Relaxed structures: R-3c Ga2O3(10-11) on R-3c MgCO3(10-14)

3 cells of Ga2O3(10-11) on 2 of MgCO3(10-14), with [2-31-1] along [3-2-1-1]; the film is strained by −1.7% and −2.9% in the plane and +2.0% along its normal. The learned potential PET-MAD placed the film on the substrate, for up to three pairs of terminations. DFT then relaxed up to 6 Å on each side of the interface, with the rest of the substrate held and the rest of the film rigid, and the same atoms of each slab alone.

The interface (28 C, 54 Ga, 28 Mg and 165 O atoms), relaxed in r2SCAN+rVV10:
275
Lattice="4.619 7.2608 0 -4.619 7.2608 0 0 0 51.2" pbc="T T F"
O -3.028 5.138 6.642
O 1.591 5.138 6.642
O -1.596 8.767 6.643
O 3.023 8.767 6.643
O 1.045 2.322 7.265
C -2.349 5.948 7.319
C 2.27 5.948 7.319
O -1.049 5.951 7.265
O 3.57 5.951 7.265
C -2.275 9.578 7.319
O 1.045 9.583 7.265
C 2.345 9.578 7.319
Mg -0.04 0.52 7.486
Mg 0.037 4.151 7.485
Mg -0.04 7.78 7.486
Mg 0.037 11.411 7.485
O -1.687 3.18 8.108
O -2.935 6.811 8.109
O 1.684 6.811 8.109
O -1.687 10.441 8.108
O 0.655 4.458 9.398
O -0.656 8.089 9.398
O 3.963 8.089 9.398
O 0.655 11.719 9.398
C -0.003 1.653 10.133
O -1.28 5.284 10.101
C 0.002 5.283 10.132
O 3.339 5.284 10.101
Mg -2.325 7.088 10.097
Mg 2.294 7.088 10.097
O -3.341 8.914 10.103
C -0.003 8.913 10.133
O 1.279 8.914 10.103
Mg -2.296 10.718 10.098
Mg 2.323 10.718 10.098
C 0.002 12.543 10.132
O -0.637 2.472 10.885
O 0.635 6.102 10.885
O -0.637 9.732 10.885
O 0.635 13.363 10.885
O 1.665 3.763 12.089
O -1.665 7.393 12.089
O 2.954 7.393 12.089
O 1.665 11.024 12.089
Mg 0 2.768 12.847
C -2.309 4.583 12.847
O -1.021 4.583 12.847
C 2.309 4.583 12.847
Mg 0 6.398 12.847
O -3.598 8.213 12.847
C -2.309 8.213 12.847
O 1.021 8.213 12.847
C 2.309 8.213 12.847
Mg 0 10.028 12.847
O -1.021 11.844 12.847
Mg 0 13.659 12.847
O -2.954 5.403 13.604
O 1.665 5.403 13.604
O -1.665 9.033 13.604
O 2.954 9.033 13.604
O 0.644 3.071 14.803
O -0.644 6.701 14.803
O 3.975 6.701 14.803
O 0.644 10.332 14.803
C 0 0.261 15.561
O -1.289 3.891 15.561
C 0 3.891 15.561
Mg -2.309 5.706 15.561
Mg 2.309 5.706 15.561
O -3.33 7.521 15.561
C 0 7.521 15.561
O 1.289 7.521 15.561
Mg -2.309 9.336 15.561
Mg 2.309 9.336 15.561
O -1.289 11.152 15.561
C 0 11.152 15.561
O -0.644 1.081 16.318
O 0.644 4.711 16.318
O -0.644 8.341 16.318
O 0.644 11.972 16.318
O -1.665 6.01 17.518
O 2.954 6.01 17.518
O -2.954 9.64 17.518
O 1.665 9.64 17.518
Mg 0 1.384 18.275
O -1.021 3.199 18.275
Mg 0 5.014 18.275
O -3.598 6.829 18.275
C -2.309 6.829 18.275
O 1.021 6.829 18.275
C 2.309 6.829 18.275
Mg 0 8.645 18.275
C -2.309 10.46 18.275
O -1.021 10.46 18.275
C 2.309 10.46 18.275
Mg 0 12.275 18.275
O 1.665 4.019 19.032
O -1.665 7.649 19.032
O 2.954 7.649 19.032
O 1.665 11.28 19.032
O 0.684 8.899 20.228
O -0.649 12.638 20.247
O 0.634 1.689 20.275
O -0.632 5.32 20.272
Mg 2.28 4.323 20.912
O -1.252 9.783 20.864
C 0.023 9.753 20.92
Mg -2.267 4.309 21.019
O -3.323 6.103 21.04
C 0.009 6.142 21.03
O 1.287 6.145 21.026
Mg -2.312 7.933 21.013
O -1.279 2.462 21.119
C 0.01 2.482 21.076
Mg 2.348 7.912 21.058
C 0.009 13.39 21.055
O 0.676 10.574 21.673
O 0.662 3.291 21.822
O -0.629 6.958 21.787
O 4.002 6.909 21.869
O 2.899 4.62 22.72
O -1.574 4.58 23.048
O -2.976 8.097 22.973
O 1.737 8.188 23.122
O -1.131 9.235 23.416
Mg 0.041 10.913 23.537
C -2.392 9.064 23.619
Mg -0.072 7.547 23.74
O -3.451 5.444 23.834
C -2.179 5.431 23.794
C 2.453 4.873 23.877
C 2.253 9.037 23.947
Mg 0.011 3.644 23.951
Mg -4.554 7.193 23.966
O 1.305 5.325 24.16
O 3.523 8.946 24.229
O 1.565 2.511 24.411
O -1.471 6.29 24.465
O 1.552 9.935 24.5
O -1.257 11.855 24.772
O -0.438 8.349 25.724
O -0.527 3.857 25.878
O -0.352 13.925 25.957
Ga -1.204 6.888 26.453
Ga -1.22 2.315 26.56
Ga -1.101 12.239 26.577
O 2.054 8.336 26.773
O 2.16 3.578 26.909
O -2.576 5.787 26.888
Ga 0.453 9.329 27.007
Ga 0.59 4.516 27.196
Ga -3.878 7.129 27.362
O 0.222 11.137 27.37
O 0.219 6.288 27.517
O 0.193 1.629 27.62
O -2.027 7.982 28.042
O 2.746 5.692 28.145
O -1.917 3.141 28.165
Ga -2.8 4.713 28.427
Ga 1.841 7.287 28.401
Ga -2.722 9.705 28.395
O 0.423 8.633 28.843
O 0.531 3.84 28.983
O 0.518 13.477 28.998
Ga -0.776 2.405 29.433
Ga -0.875 7.23 29.38
Ga -0.854 12.109 29.467
O -1.563 5.532 29.736
O -1.527 10.387 29.734
O 3.056 7.981 29.751
O 0.89 11.295 30.149
O 0.923 1.63 30.185
O 0.891 6.502 30.155
Ga 0.174 9.604 30.544
Ga 0.164 4.821 30.583
Ga -4.456 7.233 30.604
O -1.163 8.176 31.018
O -1.165 3.343 31.051
O 3.445 5.769 31.061
Ga -2.502 4.795 31.429
Ga 2.105 7.222 31.433
Ga -2.495 9.644 31.446
O 1.391 4.074 31.842
O -3.228 6.495 31.842
O 1.391 8.915 31.842
O -0.769 5.548 32.276
O 3.85 7.969 32.276
O -0.769 10.389 32.276
Ga -1.497 2.401 32.676
Ga -1.497 7.241 32.676
Ga -1.497 12.082 32.676
O 1.791 6.288 33.107
O -2.828 8.708 33.107
O 1.791 11.129 33.107
Ga 0.46 4.826 33.541
Ga -4.159 7.246 33.541
Ga 0.46 9.667 33.541
O -0.269 3.13 33.942
O -0.269 7.971 33.942
O -0.269 12.811 33.942
O 2.188 4.074 34.372
O -2.431 6.494 34.372
O 2.188 8.914 34.372
Ga 1.462 2.376 34.772
Ga 1.462 7.217 34.772
Ga 1.463 12.057 34.772
O 0.129 0.916 35.205
O 0.129 5.757 35.205
O 0.129 10.597 35.205
Ga -1.2 2.382 35.636
Ga -1.2 7.222 35.636
Ga -1.2 12.063 35.636
O -1.929 4.074 36.036
O 2.69 6.495 36.036
O -1.929 8.915 36.036
O 0.53 3.128 36.47
O 0.53 7.969 36.47
O 0.53 12.809 36.47
Ga -0.197 4.821 36.87
Ga 4.422 7.241 36.87
Ga -0.197 9.662 36.87
O -1.528 6.288 37.301
O 3.091 8.708 37.301
O -1.528 11.129 37.301
Ga -2.859 4.826 37.734
Ga 1.76 7.246 37.734
Ga -2.859 9.667 37.734
O 1.03 5.55 38.135
O -3.589 7.971 38.135
O 1.031 10.391 38.135
O -1.132 4.074 38.566
O 3.487 6.494 38.566
O -1.132 8.914 38.566
Ga 2.762 4.797 38.965
Ga -1.857 7.217 38.965
Ga 2.762 9.637 38.965
O 1.421 3.354 39.347
O -3.198 5.774 39.347
O 1.421 8.195 39.347
Ga 0.082 4.793 39.845
Ga -4.537 7.213 39.845
Ga 0.082 9.633 39.845
O -0.625 1.639 40.229
O -0.625 6.48 40.229
O -0.625 11.32 40.229
O 1.805 5.527 40.692
O -2.814 7.947 40.692
O 1.805 10.367 40.692
Ga 1.096 2.402 40.932
Ga 1.096 7.243 40.932
Ga 1.096 12.083 40.932
O -0.244 3.784 41.495
O -0.244 8.624 41.495
O -0.244 13.465 41.495
Ga 3.039 4.812 42.041
Ga -1.58 7.232 42.041
Ga 3.039 9.653 42.041
O -2.398 5.581 42.194
O 2.221 8.001 42.194
O -2.398 10.422 42.194
O 0.025 1.492 42.952
O 0.025 6.332 42.952
O 0.025 11.173 42.952
Ga -0.228 4.532 43.281
Ga 4.391 6.952 43.281
Ga -0.228 9.373 43.281
O -1.796 3.528 43.657
O 2.823 5.948 43.657
O -1.796 8.368 43.657
Ga 1.488 2.353 43.786
Ga 1.488 7.193 43.786
Ga 1.488 12.034 43.786
O 0.893 3.851 44.537
O -3.726 6.271 44.537
O 0.893 8.691 44.537

The strained slab of R-3c Ga2O3(10-11) alone (54 Ga and 81 O atoms), relaxed in r2SCAN+rVV10:
135
Lattice="4.619 7.2608 0 -4.619 7.2608 0 0 0 32" pbc="T T F"
O -0.665 3.86 6.672
O 3.954 6.28 6.672
O -0.665 8.701 6.672
Ga -1.25 2.361 7.424
Ga -1.25 7.202 7.424
Ga -1.25 12.042 7.424
O 2.027 3.54 7.549
O -2.592 5.96 7.549
O 2.027 8.381 7.549
Ga 0.457 4.542 7.923
Ga -4.162 6.963 7.923
Ga 0.457 9.383 7.923
O 0.208 1.501 8.262
O 0.208 6.341 8.262
O 0.208 11.182 8.262
O -1.98 3.173 9.012
O 2.639 5.594 9.012
O -1.98 8.014 9.012
Ga -2.797 4.825 9.166
Ga 1.822 7.246 9.166
Ga -2.797 9.666 9.166
O 0.484 3.799 9.711
O 0.484 8.639 9.711
O 0.484 13.48 9.711
Ga -0.852 2.415 10.276
Ga -0.852 7.255 10.276
Ga -0.852 12.096 10.276
O -1.567 5.542 10.515
O 3.053 7.962 10.515
O -1.567 10.382 10.515
O 0.869 1.651 10.973
O 0.869 6.491 10.973
O 0.869 11.332 10.973
Ga 0.16 4.804 11.358
Ga -4.459 7.225 11.358
Ga 0.16 9.645 11.358
O -1.179 3.365 11.86
O 3.44 5.785 11.86
O -1.179 8.205 11.86
Ga -2.52 4.813 12.233
Ga 2.099 7.233 12.233
Ga -2.52 9.653 12.233
O 1.37 4.087 12.639
O -3.249 6.507 12.639
O 1.37 8.927 12.639
O -0.79 5.561 13.073
O 3.829 7.981 13.073
O -0.79 10.401 13.073
Ga -1.517 2.413 13.473
Ga -1.517 7.254 13.473
Ga -1.517 12.094 13.473
O 1.771 6.301 13.904
O -2.848 8.721 13.904
O 1.771 11.141 13.904
Ga 0.44 4.838 14.338
Ga -4.179 7.259 14.338
Ga 0.44 9.679 14.338
O -0.289 3.142 14.739
O -0.29 7.983 14.739
O -0.289 12.823 14.739
O 2.167 4.086 15.169
O -2.451 6.506 15.169
O 2.167 8.927 15.169
Ga 1.442 2.389 15.569
Ga 1.442 7.229 15.569
Ga 1.442 12.07 15.569
O 0.109 0.928 16.002
O 0.109 5.769 16.002
O 0.109 10.61 16.002
Ga -1.221 2.394 16.433
Ga -1.221 7.235 16.433
Ga -1.221 12.075 16.433
O -1.949 4.087 16.833
O 2.67 6.507 16.833
O -1.949 8.927 16.833
O 0.51 3.14 17.267
O 0.51 7.981 17.267
O 0.51 12.821 17.267
Ga -0.218 4.833 17.667
Ga 4.402 7.254 17.667
Ga -0.218 9.674 17.667
O -1.549 6.301 18.098
O 3.07 8.721 18.098
O -1.549 11.141 18.098
Ga -2.88 4.838 18.532
Ga 1.739 7.259 18.532
Ga -2.88 9.679 18.532
O 1.01 5.562 18.933
O -3.609 7.983 18.933
O 1.01 10.403 18.933
O -1.152 4.086 19.363
O 3.467 6.506 19.363
O -1.152 8.927 19.363
Ga 2.742 4.809 19.762
Ga -1.877 7.229 19.762
Ga 2.742 9.649 19.762
O 1.401 3.366 20.145
O -3.218 5.787 20.145
O 1.401 8.207 20.145
Ga 0.062 4.805 20.642
Ga -4.557 7.225 20.642
Ga 0.062 9.645 20.642
O -0.646 1.651 21.026
O -0.646 6.492 21.026
O -0.646 11.332 21.026
O 1.785 5.539 21.489
O -2.834 7.96 21.489
O 1.785 10.38 21.489
Ga 1.075 2.414 21.729
Ga 1.075 7.255 21.729
Ga 1.075 12.095 21.729
O -0.265 3.796 22.292
O -0.265 8.636 22.292
O -0.265 13.477 22.292
Ga 3.018 4.824 22.838
Ga -1.601 7.245 22.838
Ga 3.018 9.665 22.838
O -2.418 5.593 22.991
O 2.201 8.014 22.991
O -2.418 10.434 22.991
O 0.005 1.504 23.749
O 0.005 6.345 23.749
O 0.005 11.185 23.749
Ga -0.248 4.545 24.078
Ga 4.371 6.965 24.078
Ga -0.248 9.385 24.078
O -1.816 3.54 24.454
O 2.803 5.96 24.454
O -1.816 8.38 24.454
Ga 1.467 2.365 24.583
Ga 1.467 7.205 24.583
Ga 1.467 12.046 24.583
O 0.873 3.863 25.334
O -3.746 6.283 25.334
O 0.873 8.704 25.334
